Relaxed structures: I4/mcm V5Si3(100) on I4/mcm CuAl2(101)

2 cells of V5Si3(100) on 4 of CuAl2(101), with [001] along [1-1-1]; the film is strained by +3.8% and +1.0% in the plane and −1.0% along its normal. The learned potential PET-MAD placed the film on the substrate, for up to three pairs of terminations. DFT then relaxed up to 6 Å on each side of the interface, with the rest of the substrate held and the rest of the film rigid, and the same atoms of each slab alone.

The interface (56 Al, 28 Cu, 36 Si and 60 V atoms), relaxed in r2SCAN+rVV10:
180
Lattice="4.8661 0 0 -0.1485 18.884 0 0 0 40.32" pbc="T T F"
Al 2.138 3.752 7.253
Al 3.317 8.473 7.253
Al 4.497 13.194 7.253
Al 0.81 17.915 7.253
Cu 1.773 1.366 7.448
Cu 2.953 6.087 7.448
Cu 4.132 10.808 7.448
Cu 0.445 15.529 7.448
Al 4.228 1.976 7.825
Al 0.541 6.697 7.825
Al 1.721 11.418 7.825
Al 2.9 16.139 7.825
Al 4.152 4.458 9.013
Al 0.466 9.18 9.013
Al 1.645 13.9 9.013
Al 2.825 18.622 9.013
Cu 0.515 0.364 9.369
Cu 1.694 5.085 9.369
Cu 2.874 9.806 9.369
Cu 4.053 14.527 9.369
Al 1.701 2.562 9.727
Al 2.881 7.283 9.727
Al 4.06 12.004 9.727
Al 0.373 16.725 9.727
Al 4.077 1.953 10.88
Al 0.391 6.674 10.88
Al 1.57 11.395 10.88
Al 2.75 16.116 10.88
Cu 0.468 4.157 11.243
Cu 1.647 8.878 11.243
Cu 2.827 13.599 11.243
Cu 4.006 18.32 11.243
Al 1.725 0.112 11.567
Al 2.905 4.833 11.567
Al 4.084 9.554 11.567
Al 0.397 14.275 11.567
Al 1.695 2.533 12.752
Al 2.874 7.254 12.752
Al 4.054 11.975 12.752
Al 0.367 16.696 12.752
Cu 4.128 3.223 13.092
Cu 0.441 7.944 13.092
Cu 1.621 12.665 13.092
Cu 2.8 17.387 13.092
Al 4.208 0.696 13.432
Al 0.521 5.417 13.432
Al 1.701 10.138 13.432
Al 2.88 14.859 13.432
Al 1.704 0.109 14.59
Al 2.864 4.809 14.639
Al 4.027 9.534 14.608
Al 0.371 14.297 14.615
Cu 0.388 11.752 14.912
Cu 2.981 2.299 14.959
Cu 4.059 7.027 14.982
Cu 1.636 16.454 14.955
Al 1.651 7.689 15.244
Al 0.561 2.916 15.284
Al 2.824 12.437 15.262
Al 4.096 17.138 15.273
Al 0.442 5.326 16.358
Al 1.557 10.178 16.449
Al 2.899 14.869 16.418
Al 4.312 0.689 16.507
Cu 1.895 1.318 16.82
Cu 3.983 10.804 16.755
Cu 2.748 6.038 16.885
Cu 0.538 15.475 16.906
Al 0.27 13.012 17.098
Al 1.765 17.734 17.095
Al 3.76 8.376 17.209
Al 3.038 3.576 17.269
Al 1.268 7.81 17.917
Al 0.553 2.908 18.144
Al 4.141 17.174 18.063
Al 2.734 12.338 18.151
Al 4.291 5.921 18.738
Cu 3.788 14.778 18.661
Cu 0.82 0.398 18.791
Cu 2.534 9.878 18.813
Al 3.364 1.29 19.04
Al 0.049 10.87 19.037
Cu 1.77 4.792 19.066
Al 1.357 14.244 19.244
V 1.88 16.757 19.703
V 4.431 8.374 20.013
V 2.094 7.037 20.191
V 4.13 3.786 20.373
V 4.123 18.014 20.402
V 1.633 2.487 20.529
V 4.078 13.133 20.508
V 1.861 11.873 20.578
Si 1.867 0.003 20.948
Si 4.273 15.626 20.866
Si 1.799 9.398 20.964
Si 4.384 6.2 21.1
V 4.216 10.433 21.642
V 4.219 1.093 21.703
V 1.839 5.188 21.747
V 1.79 14.626 21.77
Si 2.989 3.118 22.502
Si 0.54 3.157 22.528
V 3.049 7.805 22.487
V 0.634 7.856 22.519
Si 0.543 12.539 22.523
V 2.938 17.229 22.451
V 0.494 17.256 22.482
Si 2.984 12.529 22.594
V 1.773 1.017 23.198
V 1.783 10.405 23.192
V 4.177 14.672 23.17
V 4.217 5.211 23.251
Si 1.814 6.255 24.009
Si 4.22 9.415 23.978
Si 1.719 15.703 23.997
Si 4.094 18.846 23.976
V 4.226 2.4 24.587
V 1.809 3.825 24.598
V 4.224 11.842 24.605
V 1.735 13.271 24.602
V 4.235 7.123 25.031
V 1.791 8.544 25.025
V 4.148 16.559 25.022
V 1.698 17.985 25.028
Si 1.832 1.551 25.583
Si 4.246 4.668 25.581
Si 1.758 10.993 25.583
Si 4.171 14.11 25.581
V 4.28 0.501 26.422
V 1.797 5.716 26.422
V 4.206 9.943 26.422
V 1.723 15.159 26.422
V 0.606 3.109 27.105
V 3.038 3.111 27.115
Si 0.569 7.829 27.109
Si 3.002 7.83 27.111
V 0.531 12.551 27.105
V 2.964 12.553 27.115
Si 0.495 17.271 27.109
Si 2.927 17.272 27.111
V 1.849 0.501 27.799
V 4.229 5.717 27.798
V 1.774 9.943 27.799
V 4.155 15.159 27.798
Si 4.261 1.565 28.608
Si 1.809 4.655 28.609
Si 4.187 11.007 28.608
Si 1.735 14.097 28.609
V 1.79 7.106 29.184
V 4.217 8.559 29.182
V 1.715 16.548 29.184
V 4.143 18.001 29.182
V 1.829 2.43 29.701
V 4.255 3.792 29.701
V 1.755 11.872 29.701
V 4.181 13.234 29.701
Si 4.227 6.269 30.191
Si 1.78 9.394 30.191
Si 4.152 15.711 30.191
Si 1.706 18.836 30.191
V 4.277 1.063 30.95
V 4.202 10.505 30.95
V 1.811 5.152 30.953
V 1.737 14.594 30.953
V 0.573 7.831 31.707
V 3.005 7.832 31.702
V 0.499 17.273 31.707
V 2.931 17.274 31.702
Si 0.612 3.107 31.873
Si 3.046 3.108 31.874
Si 0.537 12.55 31.873
Si 2.972 12.55 31.874
V 1.842 0.878 32.417
V 4.253 5.336 32.414
V 1.768 10.32 32.417
V 4.179 14.778 32.414
Si 4.289 0.032 33.117
Si 1.799 6.188 33.114
Si 4.215 9.474 33.117
Si 1.725 15.629 33.114

The strained slab of I4/mcm V5Si3(100) alone (36 Si and 60 V atoms), relaxed in r2SCAN+rVV10:
96
Lattice="4.8661 0 0 -0.1485 18.884 0 0 0 25.92" pbc="T T F"
V 1.763 7.012 6.496
V 4.179 8.663 6.495
V 1.689 16.454 6.496
V 4.106 18.105 6.495
V 1.788 2.382 6.908
V 4.231 3.852 6.908
V 1.714 11.824 6.908
V 4.156 13.293 6.908
Si 4.196 6.272 7.111
Si 1.746 9.404 7.111
Si 4.122 15.713 7.111
Si 1.672 18.845 7.111
V 4.244 1.022 7.965
V 1.772 5.209 7.964
V 4.17 10.464 7.965
V 1.698 14.651 7.964
V 0.538 7.837 8.724
V 2.971 7.837 8.715
V 0.464 17.279 8.724
V 2.897 17.279 8.715
Si 0.576 3.116 8.839
Si 3.009 3.116 8.83
Si 0.501 12.558 8.839
Si 2.934 12.558 8.83
V 1.808 0.968 9.438
V 4.209 5.264 9.437
V 1.733 10.41 9.438
V 4.135 14.707 9.437
Si 1.765 6.275 10.244
Si 4.178 9.399 10.245
Si 1.691 15.717 10.244
Si 4.104 18.841 10.245
V 4.226 2.389 10.884
V 1.791 3.842 10.884
V 4.152 11.831 10.884
V 1.717 13.284 10.884
V 4.192 7.124 11.299
V 1.751 8.55 11.299
V 4.117 16.566 11.299
V 1.677 17.992 11.299
Si 1.802 1.558 11.843
Si 4.215 4.675 11.841
Si 1.727 11 11.843
Si 4.141 14.116 11.841
V 4.25 0.508 12.682
V 1.767 5.723 12.682
V 4.176 9.95 12.682
V 1.693 15.165 12.682
V 0.575 3.116 13.365
V 3.008 3.117 13.375
Si 0.539 7.836 13.37
Si 2.972 7.837 13.371
V 0.501 12.558 13.365
V 2.934 12.559 13.375
Si 0.465 17.278 13.37
Si 2.897 17.279 13.371
V 1.818 0.508 14.059
V 4.199 5.724 14.058
V 1.744 9.95 14.059
V 4.125 15.166 14.058
Si 4.231 1.572 14.868
Si 1.779 4.662 14.869
Si 4.157 11.014 14.868
Si 1.705 14.104 14.869
V 1.759 7.113 15.444
V 4.187 8.566 15.442
V 1.685 16.555 15.444
V 4.113 18.008 15.442
V 1.799 2.437 15.961
V 4.225 3.799 15.961
V 1.725 11.878 15.961
V 4.151 13.241 15.961
Si 4.197 6.276 16.451
Si 1.75 9.401 16.451
Si 4.122 15.718 16.451
Si 1.675 18.843 16.451
V 4.246 1.07 17.21
V 1.781 5.159 17.213
V 4.172 10.512 17.21
V 1.707 14.601 17.213
V 0.543 7.838 17.967
V 2.975 7.839 17.962
V 0.469 17.28 17.967
V 2.9 17.281 17.962
Si 0.581 3.114 18.134
Si 3.016 3.115 18.134
Si 0.507 12.556 18.134
Si 2.942 12.557 18.134
V 1.812 0.885 18.677
V 4.223 5.343 18.674
V 1.737 10.327 18.677
V 4.149 14.785 18.674
Si 4.259 0.039 19.377
Si 1.769 6.194 19.374
Si 4.184 9.481 19.377
Si 1.694 15.636 19.374

The interface (56 Al, 28 Cu, 36 Si and 60 V atoms), relaxed in r2SCAN+rVV10:
180
Lattice="4.8661 0 0 -0.1485 18.884 0 0 0 40.32" pbc="T T F"
Al 2.138 3.752 7.033
Al 3.317 8.473 7.033
Al 4.497 13.194 7.033
Al 0.81 17.915 7.033
Cu 1.773 1.366 7.228
Cu 2.953 6.087 7.228
Cu 4.132 10.808 7.228
Cu 0.445 15.529 7.228
Al 4.228 1.976 7.605
Al 0.541 6.697 7.605
Al 1.721 11.418 7.605
Al 2.9 16.139 7.605
Al 4.152 4.458 8.794
Al 0.466 9.18 8.794
Al 1.645 13.9 8.794
Al 2.825 18.622 8.794
Cu 0.515 0.364 9.15
Cu 1.694 5.085 9.15
Cu 2.874 9.806 9.15
Cu 4.053 14.527 9.15
Al 1.701 2.562 9.508
Al 2.881 7.283 9.508
Al 4.06 12.004 9.508
Al 0.373 16.725 9.508
Al 4.077 1.953 10.66
Al 0.391 6.674 10.66
Al 1.57 11.395 10.66
Al 2.75 16.116 10.66
Cu 0.468 4.157 11.023
Cu 1.647 8.878 11.023
Cu 2.827 13.599 11.023
Cu 4.006 18.32 11.023
Al 1.725 0.112 11.348
Al 2.905 4.833 11.348
Al 4.084 9.554 11.348
Al 0.397 14.275 11.348
Al 1.695 2.533 12.533
Al 2.874 7.254 12.533
Al 4.054 11.975 12.533
Al 0.367 16.696 12.533
Cu 4.128 3.223 12.873
Cu 0.441 7.944 12.873
Cu 1.621 12.665 12.873
Cu 2.8 17.387 12.873
Al 4.208 0.696 13.213
Al 0.521 5.417 13.213
Al 1.701 10.138 13.213
Al 2.88 14.859 13.213
Al 0.358 14.306 14.341
Al 1.677 0.081 14.363
Al 2.849 4.813 14.42
Al 4.021 9.516 14.43
Cu 2.989 2.311 14.731
Cu 0.36 11.719 14.721
Cu 4.073 7 14.821
Cu 1.647 16.46 14.782
Al 1.667 7.541 14.95
Al 0.51 2.913 15.034
Al 2.839 12.405 15.011
Al 4.102 17.164 15.055
Al 1.625 10.107 16.008
Al 0.214 5.264 16.31
Al 2.821 14.821 16.277
Al 4.275 0.688 16.521
Cu 1.859 1.282 16.455
Cu 2.697 5.995 16.744
Cu 0.454 15.443 16.663
Cu 4.106 10.719 16.768
Al 0.146 13.073 16.778
Al 2.257 3.58 16.992
Al 3.513 8.328 16.992
Al 1.432 17.86 17.088
Al 1.011 7.737 17.519
Al 2.638 12.368 17.807
Al 3.874 16.923 17.787
Cu 2.243 9.944 18.314
Cu 1.037 1.308 18.6
Cu 1.161 5.505 18.62
Cu 3.581 14.543 18.673
Al 3.501 2.032 18.849
Al 3.59 4.908 18.897
Al 0.32 11.638 19.02
Al 1.161 14.256 19.019
V 4.676 9.061 19.454
V 1.962 16.83 19.479
Al 0.986 3.425 19.628
V 2.49 7.549 19.58
V 4.492 18.418 19.674
Si 2.247 0.315 20.426
Si -0.028 6.71 20.357
Si 4.472 16.014 20.385
Si 2.23 9.839 20.552
V 4.733 1.341 21.225
V 2.268 5.617 21.212
V 4.618 10.725 21.349
V 2.182 15.084 21.269
Si 0.963 12.915 21.651
Si 3.485 3.479 21.755
Si 3.403 12.913 21.809
V 0.882 17.592 21.949
Si 1.057 3.48 22.026
V 1.048 8.214 22.004
V 3.481 8.173 21.963
V 3.324 17.627 21.959
V 2.29 1.347 22.699
V 4.668 5.614 22.658
V 2.197 10.869 22.701
V 4.603 14.992 22.662
Si 4.711 0.305 23.468
Si 2.254 6.618 23.472
Si 4.648 9.735 23.525
Si 2.128 16.069 23.491
V 4.661 12.228 23.94
V 2.141 13.59 23.949
V 4.638 2.765 24.006
V 2.322 4.171 24.013
V 4.662 7.454 24.491
V 2.218 8.905 24.496
V 4.565 16.905 24.489
V 2.135 18.359 24.486
Si 4.698 5.014 25.042
Si 4.593 14.451 25.039
Si 2.25 1.92 25.056
Si 2.198 11.366 25.058
V 4.713 0.86 25.88
V 2.229 6.075 25.88
V 4.638 10.302 25.88
V 2.155 15.517 25.88
V 1.038 3.468 26.563
V 3.47 3.469 26.573
Si 1.001 8.188 26.567
Si 3.434 8.189 26.569
V 0.963 12.91 26.563
V 3.396 12.911 26.573
Si 0.927 17.63 26.567
Si 3.36 17.631 26.569
V 2.281 0.86 27.257
V 4.662 6.076 27.256
V 2.207 10.302 27.257
V 4.587 15.518 27.256
Si 4.692 1.923 28.082
Si 2.241 5.014 28.082
Si 4.618 11.364 28.082
Si 2.167 14.457 28.082
V 2.223 7.464 28.627
V 4.649 8.918 28.625
V 2.148 16.906 28.627
V 4.575 18.36 28.625
V 2.261 2.789 29.163
V 4.689 4.15 29.163
V 2.187 12.232 29.163
V 4.614 13.592 29.163
Si 2.287 0.304 29.634
Si 4.662 6.634 29.633
Si 2.213 9.746 29.634
Si 4.587 16.076 29.633
V 4.709 1.386 30.454
V 2.25 5.548 30.453
V 4.635 10.828 30.454
V 2.176 14.991 30.453
V 1.005 8.189 31.172
V 3.438 8.189 31.161
V 0.931 17.631 31.172
V 3.364 17.631 31.161
Si 1.043 3.469 31.336
Si 3.476 3.466 31.337
Si 0.969 12.911 31.336
Si 3.402 12.908 31.337
V 2.276 1.243 31.863
V 4.682 5.69 31.862
V 2.202 10.685 31.863
V 4.608 15.132 31.862
Si 4.72 0.411 32.739
Si 2.24 6.522 32.736
Si 4.646 9.853 32.739
Si 2.165 15.964 32.736
V 4.677 7.434 33.352
V 2.216 8.941 33.354
V 4.602 16.875 33.352
V 2.142 18.383 33.354

The strained slab of I4/mcm V5Si3(100) alone (36 Si and 60 V atoms), relaxed in r2SCAN+rVV10:
96
Lattice="4.8661 0 0 -0.1485 18.884 0 0 0 26.88" pbc="T T F"
V 2.201 7.43 6.583
V 4.612 8.938 6.584
V 2.138 16.872 6.583
V 4.526 18.38 6.583
Si 2.249 0.362 7.268
Si 4.632 6.563 7.267
Si 2.18 9.805 7.268
Si 4.563 16.006 7.268
V 4.674 1.214 8.159
V 2.21 5.713 8.159
V 4.603 10.656 8.159
V 2.138 15.155 8.159
Si 1.009 3.463 8.612
Si 3.442 3.463 8.611
Si 0.936 12.905 8.612
Si 3.369 12.905 8.611
V 0.973 8.184 8.862
V 3.405 8.184 8.856
V 0.898 17.626 8.864
V 3.331 17.626 8.854
V 2.238 1.381 9.52
V 4.647 5.546 9.52
V 2.165 10.822 9.52
V 4.573 14.988 9.52
Si 4.687 0.298 10.381
Si 2.196 6.628 10.381
Si 4.615 9.74 10.381
Si 2.124 16.07 10.381
V 4.662 2.781 10.823
V 2.222 4.145 10.823
V 4.588 12.223 10.823
V 2.148 13.587 10.823
V 4.624 7.464 11.379
V 2.185 8.904 11.379
V 4.551 16.906 11.379
V 2.11 18.346 11.379
Si 2.235 1.918 11.905
Si 4.648 5.008 11.905
Si 2.16 11.36 11.905
Si 4.574 14.45 11.905
V 4.683 0.855 12.752
V 2.2 6.071 12.752
V 4.609 10.297 12.752
V 2.125 15.512 12.752
V 1.008 3.463 13.435
V 3.441 3.464 13.445
Si 0.972 8.183 13.44
Si 3.404 8.184 13.441
V 0.934 12.905 13.435
V 3.366 12.906 13.445
Si 0.897 17.625 13.44
Si 3.33 17.626 13.441
V 2.251 0.855 14.129
V 4.632 6.071 14.128
V 2.177 10.297 14.129
V 4.557 15.513 14.128
Si 4.663 1.918 14.955
Si 2.212 5.01 14.954
Si 4.588 11.36 14.955
Si 2.137 14.452 14.954
V 2.193 7.459 15.499
V 4.619 8.914 15.497
V 2.119 16.901 15.499
V 4.545 18.356 15.497
V 2.231 2.785 16.035
V 4.659 4.145 16.035
V 2.157 12.227 16.035
V 4.585 13.587 16.035
Si 2.257 0.299 16.506
Si 4.632 6.63 16.505
Si 2.183 9.741 16.506
Si 4.558 16.072 16.505
V 4.679 1.381 17.326
V 2.221 5.544 17.325
V 4.605 10.823 17.326
V 2.146 14.986 17.325
V 0.976 8.184 18.044
V 3.409 8.184 18.033
V 0.901 17.626 18.044
V 3.334 17.627 18.033
Si 1.014 3.465 18.209
Si 3.446 3.462 18.209
Si 0.939 12.907 18.209
Si 3.372 12.904 18.209
V 2.246 1.239 18.735
V 4.652 5.685 18.734
V 2.172 10.681 18.735
V 4.578 15.127 18.734
Si 4.691 0.406 19.611
Si 2.21 6.518 19.608
Si 4.616 9.848 19.611
Si 2.135 15.96 19.608
V 4.647 7.429 20.224
V 2.186 8.936 20.226
V 4.572 16.871 20.224
V 2.112 18.378 20.226

The interface (56 Al, 28 Cu, 36 Si and 60 V atoms), relaxed in r2SCAN+rVV10:
180
Lattice="4.8661 0 0 -0.1485 18.884 0 0 0 40.32" pbc="T T F"
Al 2.138 3.752 7.392
Al 3.317 8.473 7.392
Al 4.497 13.194 7.392
Al 0.81 17.915 7.392
Cu 1.773 1.366 7.587
Cu 2.953 6.087 7.587
Cu 4.132 10.808 7.587
Cu 0.445 15.529 7.587
Al 4.228 1.976 7.964
Al 0.541 6.697 7.964
Al 1.721 11.418 7.964
Al 2.9 16.139 7.964
Al 4.152 4.458 9.153
Al 0.466 9.18 9.153
Al 1.645 13.9 9.153
Al 2.825 18.622 9.153
Cu 0.515 0.364 9.509
Cu 1.694 5.085 9.509
Cu 2.874 9.806 9.509
Cu 4.053 14.527 9.509
Al 1.701 2.562 9.867
Al 2.881 7.283 9.867
Al 4.06 12.004 9.867
Al 0.373 16.725 9.867
Al 4.077 1.953 11.019
Al 0.391 6.674 11.019
Al 1.57 11.395 11.019
Al 2.75 16.116 11.019
Cu 0.468 4.157 11.382
Cu 1.647 8.878 11.382
Cu 2.827 13.599 11.382
Cu 4.006 18.32 11.382
Al 1.725 0.112 11.707
Al 2.905 4.833 11.707
Al 4.084 9.554 11.707
Al 0.397 14.275 11.707
Al 1.695 2.533 12.892
Al 2.874 7.254 12.892
Al 4.054 11.975 12.892
Al 0.367 16.696 12.892
Cu 4.128 3.223 13.232
Cu 0.441 7.944 13.232
Cu 1.621 12.665 13.232
Cu 2.8 17.387 13.232
Al 4.208 0.696 13.572
Al 0.521 5.417 13.572
Al 1.701 10.138 13.572
Al 2.88 14.859 13.572
Al 1.696 0.112 14.701
Al 4.039 9.54 14.712
Al 2.858 4.813 14.754
Al 0.347 14.295 14.762
Cu 2.967 2.3 15.089
Cu 4.089 6.985 15.075
Cu 0.425 11.761 15.089
Cu 1.615 16.436 15.117
Al 0.542 2.997 15.42
Al 1.668 7.637 15.374
Al 2.862 12.485 15.424
Al 4.053 17.139 15.432
Al 1.651 10.09 16.544
Al 4.275 0.736 16.603
Al 0.469 5.4 16.691
Al 2.848 14.894 16.735
Cu 1.831 1.308 16.936
Cu 4.07 10.767 16.907
Cu 2.864 6.037 16.986
Cu 0.397 15.525 17.04
Al 3.941 8.323 17.246
Al 1.598 17.767 17.231
Al 3.094 3.596 17.316
Al 0.162 13.063 17.283
Al 1.454 7.856 18.054
Al 2.628 12.178 18.239
Al 3.996 17.425 18.228
Al 0.636 2.892 18.271
Cu 0.623 0.452 19.019
Cu 2.813 9.817 18.966
Al 3.106 1.219 19.089
Cu 1.776 4.979 19.083
Al 4.179 6.102 19.124
Al 0.373 10.465 19.067
Al 1.568 14.455 19.137
Cu 3.989 15.249 19.154
Si 1.731 16.87 19.977
Si 4.004 3.68 20.07
Si 4.146 13.12 20.085
Si 1.833 7.109 20.261
V 1.711 12.246 20.746
V 1.68 2.802 20.801
V 4.252 8.091 20.806
V 4.096 17.511 20.851
Si 2.951 10.148 21.399
Si 0.526 0.717 21.452
V 0.513 5.388 21.534
Si 0.529 10.166 21.544
V 0.446 14.944 21.5
V 2.857 14.938 21.505
Si 2.959 0.697 21.551
V 2.979 5.392 21.555
V 4.198 2.826 22.308
V 4.103 12.274 22.311
V 1.606 17.481 22.297
V 1.748 8.083 22.363
Si 1.744 3.843 23.049
Si 4.186 7.003 23.032
Si 1.663 13.32 23
Si 4.067 16.448 23.055
V 4.227 0.022 23.602
V 1.732 1.397 23.596
V 4.126 9.468 23.576
V 1.745 10.859 23.59
V 4.18 4.7 24.044
V 4.1 14.141 24.037
V 1.66 15.598 24.046
V 1.742 6.155 24.055
Si 4.192 2.263 24.65
Si 4.138 11.703 24.647
Si 1.646 18.044 24.648
Si 1.704 8.611 24.667
V 1.753 3.322 25.458
V 4.162 7.549 25.458
V 1.679 12.764 25.458
V 4.088 16.991 25.458
V 0.561 0.715 26.141
Si 0.525 5.435 26.146
Si 2.958 5.436 26.147
V 0.487 10.157 26.141
Si 0.451 14.877 26.146
Si 2.883 14.878 26.147
V 2.994 0.716 26.151
V 2.92 10.158 26.151
V 4.185 3.323 26.834
V 1.73 7.549 26.836
V 4.111 12.765 26.834
V 1.656 16.991 26.836
Si 1.767 2.273 27.674
Si 4.147 8.6 27.674
Si 1.693 11.715 27.674
Si 4.073 18.041 27.674
V 1.744 4.712 28.221
V 4.172 6.165 28.218
V 1.669 14.154 28.221
V 4.098 15.607 28.218
V 4.211 1.456 28.624
V 1.709 9.419 28.623
V 4.137 10.898 28.624
V 1.635 18.861 28.623
Si 4.183 3.891 29.276
Si 1.731 6.984 29.278
Si 4.109 13.333 29.276
Si 1.657 16.426 29.278
V 1.769 2.858 30.041
V 4.152 8.014 30.042
V 1.695 12.3 30.041
V 4.078 17.456 30.042
Si 0.564 0.716 30.657
Si 2.997 0.714 30.655
Si 0.49 10.158 30.657
Si 2.923 10.156 30.655
V 0.525 5.436 30.848
V 2.959 5.435 30.838
V 0.45 14.877 30.848
V 2.885 14.877 30.838
V 4.203 2.754 31.526
V 1.714 8.119 31.527
V 4.129 12.196 31.526
V 1.639 17.561 31.527
Si 1.753 3.796 32.377
Si 4.165 7.076 32.377
Si 1.679 13.238 32.377
Si 4.09 16.518 32.377
V 4.216 0.077 32.627
V 1.777 1.347 32.628
V 4.142 9.52 32.627
V 1.703 10.789 32.628
V 4.186 4.648 32.973
V 1.736 6.223 32.976
V 4.112 14.09 32.973
V 1.662 15.665 32.976

The strained slab of I4/mcm V5Si3(100) alone (36 Si and 60 V atoms), relaxed in r2SCAN+rVV10:
96
Lattice="4.8661 0 0 -0.1485 18.884 0 0 0 25.92" pbc="T T F"
Si 4.188 3.779 6.533
Si 1.737 7.063 6.533
Si 4.114 13.221 6.533
Si 1.663 16.505 6.533
V 1.772 2.908 7.241
V 4.157 7.931 7.24
V 1.697 12.351 7.241
V 4.084 17.374 7.24
Si 0.567 0.699 7.791
Si 3 0.698 7.791
Si 0.492 10.141 7.791
Si 2.926 10.14 7.79
V 0.528 5.421 7.942
V 2.962 5.42 7.933
V 0.454 14.863 7.942
V 2.888 14.862 7.933
V 4.207 2.736 8.685
V 1.717 8.104 8.687
V 4.132 12.177 8.685
V 1.642 17.546 8.687
Si 1.755 3.856 9.46
Si 4.168 6.985 9.46
Si 1.68 13.298 9.46
Si 4.093 16.427 9.46
V 4.219 0.015 9.975
V 1.778 1.384 9.974
V 4.144 9.456 9.975
V 1.704 10.826 9.974
V 4.18 4.689 10.461
V 1.741 6.152 10.461
V 4.106 14.131 10.461
V 1.667 15.594 10.461
Si 4.202 2.248 11.041
Si 1.716 8.593 11.041
Si 4.128 11.69 11.041
Si 1.642 18.035 11.041
V 1.755 3.307 11.861
V 4.164 7.534 11.861
V 1.681 12.749 11.861
V 4.09 16.976 11.861
V 0.563 0.699 12.544
Si 0.527 5.42 12.549
V 0.489 10.141 12.544
Si 0.453 14.862 12.549
V 2.996 0.701 12.554
Si 2.959 5.42 12.55
V 2.922 10.143 12.554
Si 2.885 14.862 12.55
V 4.187 3.307 13.237
V 1.732 7.533 13.239
V 4.113 12.749 13.237
V 1.658 16.975 13.239
Si 1.769 2.258 14.077
Si 4.149 8.584 14.077
Si 1.695 11.7 14.077
Si 4.075 18.026 14.077
V 1.746 4.697 14.624
V 4.174 6.149 14.621
V 1.671 14.139 14.624
V 4.1 15.591 14.621
V 4.213 1.441 15.026
V 1.711 9.403 15.025
V 4.139 10.883 15.026
V 1.637 18.845 15.025
Si 4.185 3.876 15.679
Si 1.733 6.969 15.681
Si 4.111 13.318 15.679
Si 1.659 16.411 15.681
V 1.771 2.842 16.444
V 4.154 7.999 16.445
V 1.696 12.284 16.444
V 4.079 17.441 16.445
Si 0.566 0.7 17.06
Si 2.999 0.698 17.058
Si 0.492 10.142 17.06
Si 2.925 10.14 17.058
V 2.961 5.42 17.241
V 2.886 14.862 17.241
V 0.526 5.42 17.251
V 0.452 14.862 17.251
V 4.205 2.738 17.929
V 1.715 8.104 17.93
V 4.131 12.18 17.929
V 1.641 17.546 17.93
Si 1.755 3.78 18.78
Si 4.166 7.06 18.78
Si 1.68 13.223 18.78
Si 4.092 16.502 18.78
V 4.218 0.062 19.03
V 1.779 1.332 19.031
V 4.144 9.504 19.03
V 1.705 10.774 19.031
V 4.188 4.633 19.376
V 1.738 6.207 19.379
V 4.114 14.075 19.376
V 1.664 15.649 19.379
